Relaxed surfaces of Cu2AlCa (P63/mmc)

Miller indices refer to the conventional cell with roughly a = 4.2 Å, c = 9.7 Å. A slab's termination, or an adsorbate's site, needn't be the most stable one. Unless it was free, the lattice is the bulk crystal's, which may come from another functional.

A (0001) slab (4 Al, 4 Ca and 8 Cu atoms), relaxed in r2SCAN with the first 8 atoms held:
16
Lattice="4.2148 0 0 -2.1074 3.6502 0 0 0 32.8764" pbc="T T F"
Cu 0 2.433 12.505
Al 0 0 12.879
Cu 2.107 1.217 13.253
Ca 0 2.433 15.376
Cu 2.107 1.217 17.5
Al 0 0 17.874
Cu 0 2.433 18.248
Ca 2.107 1.217 20.371
Cu 2.107 1.217 7.656
Al 0 0 7.884
Cu 0 2.433 8.101
Ca 2.107 1.217 10.38
Cu 0 2.433 22.386
Al 0 0 22.854
Cu 2.107 1.217 23.28
Ca 0 2.433 25.159

A (0001) slab (8 Al, 8 Ca and 16 Cu atoms), relaxed in r2SCAN:
32
Lattice="4.2148 0 0 0 7.3003 0 0 0 34.9999" pbc="T T F"
Ca 2.107 1.161 7.901
Cu 0 2.396 9.673
Cu 2.107 6.09 9.79
Al 2.107 3.641 10.044
Al 0 7.287 10.083
Cu 0 4.843 10.174
Cu 2.107 1.22 10.6
Ca 0 2.488 12.547
Ca 2.107 6.067 12.559
Cu 2.107 1.231 14.606
Cu 0 4.881 14.676
Al 0 0.015 14.999
Al 2.107 3.662 15.026
Cu 0 2.445 15.394
Cu 2.107 6.099 15.404
Ca 2.107 1.224 17.479
Ca 0 4.874 17.52
Cu 0 2.449 19.596
Cu 2.107 6.095 19.606
Al 0 0.012 19.974
Al 2.107 3.665 20.001
Cu 2.107 1.231 20.324
Cu 0 4.881 20.394
Ca 0 2.417 22.441
Ca 2.107 6.138 22.453
Cu 0 4.871 24.4
Cu 2.107 1.193 24.826
Al 2.107 3.637 24.916
Al 0 7.291 24.956
Cu 0 2.44 25.21
Cu 2.107 6.046 25.327
Ca 0 4.811 27.098
